Relaxed structures: Fm-3m ScB12(100) on Pnma TiSi(110)

4 cells of ScB12(100) on 3 of TiSi(110), with [001] along [1-10]; the film is strained by +1.1% and +0.6% in the plane and −0.6% along its normal. The learned potential PET-MAD placed the film on the substrate, for up to three pairs of terminations. DFT then relaxed up to 6 Å on each side of the interface, with the rest of the substrate held and the rest of the film rigid, and the same atoms of each slab alone.

The strained slab of Fm-3m ScB12(100) alone (144 B and 12 Sc atoms), relaxed in r2SCAN+rVV10:
156
Lattice="0 7.4433 0 -14.9643 0 0 0 0 23.04" pbc="T T F"
B -14.208 4.416 6.682
B -8.979 4.416 6.682
B -6.724 4.416 6.682
B -1.496 4.416 6.682
B -14.206 6.309 6.681
B -8.981 6.308 6.682
B -6.723 6.309 6.681
B -1.497 6.308 6.682
B -13.105 0.106 6.937
B -10.08 0.105 6.937
B -5.623 0.106 6.937
B -2.598 0.105 6.936
B -13.106 3.176 6.937
B -10.08 3.176 6.935
B -5.624 3.176 6.936
B -2.598 3.176 6.935
Sc -7.852 1.642 6.97
Sc -0.37 1.642 6.97
Sc -11.593 5.362 7.03
Sc -4.111 5.362 7.03
B -12.994 1.641 7.719
B -10.191 1.641 7.717
B -5.511 1.641 7.719
B -2.709 1.641 7.717
B -11.593 0.311 7.772
B -4.11 0.311 7.772
B -11.593 2.971 7.77
B -4.11 2.971 7.77
B -7.851 4.11 8.013
B -0.369 4.11 8.013
B -7.851 6.617 8.011
B -0.369 6.616 8.012
B -14.03 5.363 8.101
B -9.154 5.363 8.103
B -6.548 5.363 8.101
B -1.672 5.363 8.102
B -14.061 1.641 9.12
B -9.122 1.641 9.116
B -6.579 1.641 9.12
B -1.64 1.641 9.116
B -7.851 0.393 9.155
B -0.369 0.393 9.156
B -7.852 2.89 9.157
B -0.369 2.89 9.158
B -11.592 4.05 9.162
B -4.11 4.05 9.162
B -12.805 5.363 9.217
B -10.377 5.362 9.22
B -5.323 5.363 9.217
B -2.895 5.362 9.22
B -11.592 6.676 9.164
B -4.11 6.676 9.164
B -14.056 0.4 10.399
B -9.131 0.406 10.399
B -6.574 0.4 10.399
B -1.649 0.405 10.399
Sc -11.593 1.641 10.449
Sc -4.111 1.641 10.449
B -14.052 2.881 10.398
B -9.134 2.875 10.4
B -6.57 2.881 10.398
B -1.652 2.875 10.4
B -12.837 4.066 10.42
B -10.35 4.061 10.42
B -5.354 4.065 10.42
B -2.867 4.061 10.42
Sc -7.85 5.363 10.405
Sc -0.368 5.363 10.406
B -12.84 6.659 10.421
B -10.345 6.663 10.418
B -5.358 6.659 10.421
B -2.863 6.663 10.418
B -7.852 0.387 11.667
B -0.369 0.387 11.667
B -14.068 1.642 11.661
B -9.115 1.641 11.669
B -6.585 1.642 11.661
B -1.633 1.641 11.669
B -7.848 2.897 11.662
B -0.366 2.897 11.662
B -11.592 4.108 11.667
B -4.11 4.108 11.667
B -12.856 5.362 11.669
B -10.327 5.364 11.661
B -5.374 5.362 11.669
B -2.845 5.364 11.661
B -11.59 6.619 11.662
B -4.107 6.619 11.662
B -11.59 0.4 12.873
B -4.108 0.4 12.873
B -12.872 1.64 12.862
B -10.306 1.641 12.87
B -5.39 1.64 12.862
B -2.824 1.641 12.87
B -11.591 2.88 12.873
B -4.109 2.88 12.873
B -7.849 4.122 12.873
B -0.367 4.122 12.873
B -14.047 5.363 12.87
B -9.131 5.362 12.862
B -6.565 5.363 12.87
B -1.649 5.362 12.862
B -7.85 6.601 12.873
B -0.367 6.601 12.873
Sc -7.851 1.635 13.888
Sc -0.369 1.635 13.888
Sc -11.592 5.356 13.888
Sc -4.11 5.356 13.888
B -12.892 0.42 14.124
B -10.293 0.412 14.124
B -5.41 0.42 14.124
B -2.811 0.412 14.124
B -12.89 2.86 14.126
B -10.295 2.87 14.126
B -5.408 2.86 14.126
B -2.813 2.87 14.126
B -14.035 4.134 14.124
B -9.151 4.141 14.124
B -6.552 4.134 14.124
B -1.669 4.141 14.124
B -14.036 6.592 14.126
B -9.149 6.582 14.126
B -6.554 6.592 14.126
B -1.667 6.582 14.126
B -11.592 0.179 15.29
B -4.11 0.179 15.29
B -11.594 3.095 15.295
B -4.112 3.095 15.295
B -7.851 3.901 15.29
B -0.369 3.901 15.29
B -7.853 6.817 15.295
B -0.371 6.817 15.295
B -12.515 1.638 15.542
B -10.666 1.64 15.54
B -5.033 1.638 15.542
B -3.184 1.64 15.54
B -14.407 5.361 15.54
B -8.774 5.36 15.542
B -6.925 5.361 15.54
B -1.292 5.36 15.542
B -7.853 0.814 16.264
B -0.371 0.814 16.264
B -13.914 1.631 16.345
B -9.268 1.639 16.347
B -6.432 1.631 16.345
B -1.786 1.639 16.347
B -7.847 2.465 16.254
B -0.364 2.465 16.254
B -11.594 4.535 16.264
B -4.112 4.535 16.264
B -13.009 5.361 16.347
B -10.173 5.353 16.345
B -5.527 5.361 16.347
B -2.691 5.353 16.345
B -11.588 6.186 16.254
B -4.106 6.186 16.254
